Relaxed structures: R-3m KYS2(10-14) on Fm-3m LiF(100)

2 cells of KYS2(10-14) on 9 of LiF(100), with [20-2-1] along [011]; the film is strained by +4.5% and −2.5% in the plane and +0.0% along its normal. The learned potential PET-MAD placed the film on the substrate, for up to three pairs of terminations. DFT then relaxed up to 6 Å on each side of the interface, with the rest of the substrate held and the rest of the film rigid, and the same atoms of each slab alone.

The interface (81 F, 14 K, 81 Li, 28 S and 14 Y atoms), relaxed in r2SCAN+rVV10:
218
Lattice="8.4139 0 0 0 8.4139 0 0 0 50.4" pbc="T T F"
F 1.407 1.402 6.93
F 4.212 1.402 6.93
F 7.016 1.402 6.93
F 1.407 4.207 6.93
F 4.212 4.207 6.93
F 7.016 4.207 6.93
F 1.407 7.011 6.93
F 4.212 7.011 6.93
F 7.016 7.011 6.93
Li 0.002 2.803 7.012
Li 2.806 2.803 7.012
Li 5.611 2.803 7.012
Li 0.002 5.607 7.012
Li 2.806 5.607 7.012
Li 5.611 5.607 7.012
Li 0.002 8.412 7.012
Li 2.806 8.412 7.012
Li 5.611 8.412 7.012
Li 1.407 1.404 8.946
Li 4.211 1.404 8.946
Li 7.016 1.404 8.946
Li 1.407 4.209 8.946
Li 4.211 4.209 8.946
Li 7.016 4.209 8.946
Li 1.407 7.013 8.946
Li 4.211 7.013 8.946
Li 7.016 7.013 8.946
F 0.003 -0.001 8.957
F 2.807 -0.001 8.957
F 5.612 -0.001 8.957
F 0.003 2.804 8.957
F 2.807 2.804 8.957
F 5.612 2.804 8.957
F 0.003 5.609 8.957
F 2.807 5.609 8.957
F 5.612 5.609 8.957
Li 0 0 10.945
Li 2.805 0 10.945
Li 5.609 0 10.945
F 1.402 1.402 10.945
F 4.207 1.402 10.945
F 7.012 1.402 10.945
Li 0 2.805 10.945
Li 2.805 2.805 10.945
Li 5.609 2.805 10.945
F 1.402 4.207 10.945
F 4.207 4.207 10.945
F 7.012 4.207 10.945
Li 0 5.609 10.945
Li 2.805 5.609 10.945
Li 5.609 5.609 10.945
F 1.402 7.012 10.945
F 4.207 7.012 10.945
F 7.012 7.012 10.945
F 0 0 12.929
F 2.805 0 12.929
F 5.609 0 12.929
Li 1.402 1.402 12.929
Li 4.207 1.402 12.929
Li 7.012 1.402 12.929
F 0 2.805 12.929
F 2.805 2.805 12.929
F 5.609 2.805 12.929
Li 1.402 4.207 12.929
Li 4.207 4.207 12.929
Li 7.012 4.207 12.929
F 0 5.609 12.929
F 2.805 5.609 12.929
F 5.609 5.609 12.929
Li 1.402 7.012 12.929
Li 4.207 7.012 12.929
Li 7.012 7.012 12.929
Li 0 0 14.912
Li 2.805 0 14.912
Li 5.609 0 14.912
F 1.402 1.402 14.912
F 4.207 1.402 14.912
F 7.012 1.402 14.912
Li 0 2.805 14.912
Li 2.805 2.805 14.912
Li 5.609 2.805 14.912
F 1.402 4.207 14.912
F 4.207 4.207 14.912
F 7.012 4.207 14.912
Li 0 5.609 14.912
Li 2.805 5.609 14.912
Li 5.609 5.609 14.912
F 1.402 7.012 14.912
F 4.207 7.012 14.912
F 7.012 7.012 14.912
F 0 0 16.895
F 2.805 0 16.895
F 5.609 0 16.895
Li 1.402 1.402 16.895
Li 4.207 1.402 16.895
Li 7.012 1.402 16.895
F 0 2.805 16.895
F 2.805 2.805 16.895
F 5.609 2.805 16.895
Li 1.402 4.207 16.895
Li 4.207 4.207 16.895
Li 7.012 4.207 16.895
F 0 5.609 16.895
F 2.805 5.609 16.895
F 5.609 5.609 16.895
Li 1.402 7.012 16.895
Li 4.207 7.012 16.895
Li 7.012 7.012 16.895
Li 0.001 0.017 18.877
Li 2.804 0.006 18.887
Li 5.602 0.007 18.886
F 1.417 1.418 18.887
F 4.204 1.418 18.888
F 6.996 1.417 18.889
Li 2.799 2.804 18.872
Li 5.61 2.804 18.875
Li 8.412 2.805 18.901
F 1.418 4.192 18.887
F 4.204 4.192 18.888
F 6.997 4.193 18.888
Li 0.002 5.591 18.877
Li 2.804 5.602 18.888
Li 5.602 5.602 18.885
F 1.416 7.012 18.873
F 4.203 7.012 18.889
F 7 7.012 18.869
F 0.012 0.025 20.795
F 0.012 5.585 20.796
Li 1.417 7.011 20.829
Li 6.988 7.011 20.804
F 2.815 0.038 20.891
F 5.584 0.034 20.877
Li 1.432 1.424 20.919
Li 4.206 1.419 20.857
Li 6.971 1.413 20.915
F 0.003 2.805 20.889
Li 1.433 4.187 20.922
Li 4.205 4.192 20.858
Li 6.971 4.196 20.917
F 2.814 5.573 20.892
F 5.584 5.576 20.877
Li 4.209 7.011 20.895
F 2.844 2.805 20.994
F 5.562 2.805 20.987
Li 8.405 5.646 22.665
F 7.079 7.013 22.667
Li 8.406 8.38 22.663
Li 8.4 2.806 22.811
F 1.351 7.013 22.756
F 4.184 7.013 22.775
F 1.353 1.367 22.938
F 7.05 1.354 22.882
F 1.353 4.243 22.94
F 7.049 4.256 22.885
Li 2.752 5.701 22.917
Li 2.75 8.329 22.907
Li 5.677 5.731 22.969
Li 5.677 8.293 22.96
Li 2.651 2.805 23.338
Li 5.787 2.801 23.296
F 4.166 1.199 23.498
F 4.166 4.41 23.502
S 6.006 7.005 25.528
K 0.045 0.697 25.631
K 0.044 4.9 25.635
S 6.075 2.798 25.73
Y 4.3 0.719 25.834
Y 4.301 4.875 25.836
S 2.413 2.798 25.91
S 2.446 7.004 25.854
S 4.192 0.693 28.519
S 4.192 4.902 28.521
Y 2.364 7.004 28.638
K 6.59 7.005 28.649
Y 2.359 2.797 28.66
K 6.589 2.796 28.723
S 0.546 0.691 28.83
S 0.546 4.904 28.83
S 2.396 2.797 31.397
S 2.396 7.004 31.397
Y 0.565 0.693 31.587
K 4.769 0.695 31.587
Y 0.565 4.899 31.587
K 4.769 4.902 31.587
S 7.144 2.8 31.779
S 7.144 7.006 31.779
S 0.565 0.693 34.335
S 0.565 4.9 34.335
K 2.938 2.798 34.525
Y 7.148 2.796 34.525
K 2.938 7.005 34.525
Y 7.148 7.003 34.525
S 5.313 0.696 34.716
S 5.313 4.903 34.716
S 7.148 2.797 37.272
S 7.148 7.004 37.272
K 1.107 0.695 37.462
Y 5.317 0.693 37.462
K 1.107 4.902 37.462
Y 5.317 4.899 37.462
S 3.482 2.8 37.654
S 3.482 7.006 37.654
S 5.33 0.695 40.221
S 5.33 4.902 40.221
Y 3.534 2.794 40.413
K 7.674 2.8 40.41
Y 3.534 7.001 40.413
K 7.674 7.007 40.41
S 1.66 0.694 40.498
S 1.66 4.901 40.498
Y 1.546 0.694 43.124
S 3.429 2.797 43.144
Y 1.546 4.901 43.124
S 3.429 7.005 43.144
K 5.849 0.695 43.499
S 8.284 2.797 43.505
K 5.849 4.902 43.499
S 8.284 7.004 43.505

The strained slab of R-3m KYS2(10-14) alone (14 K, 28 S and 14 Y atoms), relaxed in r2SCAN+rVV10:
56
Lattice="8.4139 0 0 0 8.4139 0 0 0 32" pbc="T T F"
K 0.024 0.696 7.02
S 5.994 2.797 7.023
K 0.024 4.902 7.022
S 5.994 7.005 7.022
Y 4.312 0.694 7.405
S 2.438 2.797 7.382
Y 4.312 4.901 7.405
S 2.438 7.004 7.382
S 4.203 0.694 10.024
S 4.203 4.901 10.024
Y 2.335 2.797 10.118
K 6.602 2.797 10.13
Y 2.336 7.004 10.118
K 6.604 7.005 10.126
S 0.539 0.694 10.301
S 0.539 4.901 10.301
S 2.388 2.797 12.873
S 2.388 7.004 12.873
Y 0.556 0.693 13.063
K 4.76 0.695 13.063
Y 0.556 4.9 13.063
K 4.76 4.902 13.063
S 7.135 2.8 13.255
S 7.135 7.007 13.255
S 0.557 0.693 15.811
S 0.557 4.9 15.811
K 2.929 2.798 16.001
Y 7.139 2.796 16.001
K 2.929 7.005 16.001
Y 7.139 7.003 16.001
S 5.304 0.696 16.192
S 5.304 4.903 16.192
S 7.14 2.797 18.748
S 7.14 7.004 18.748
K 1.098 0.695 18.938
Y 5.308 0.693 18.938
K 1.098 4.902 18.938
Y 5.308 4.9 18.938
S 3.473 2.8 19.13
S 3.473 7.007 19.13
S 5.321 0.695 21.697
S 5.321 4.902 21.697
Y 3.525 2.795 21.889
K 7.665 2.8 21.886
Y 3.525 7.002 21.889
K 7.665 7.007 21.886
S 1.651 0.694 21.974
S 1.651 4.901 21.974
Y 1.537 0.694 24.601
S 3.42 2.798 24.62
Y 1.537 4.901 24.601
S 3.42 7.005 24.62
K 5.84 0.696 24.975
S 8.276 2.797 24.981
K 5.84 4.902 24.975
S 8.276 7.004 24.981
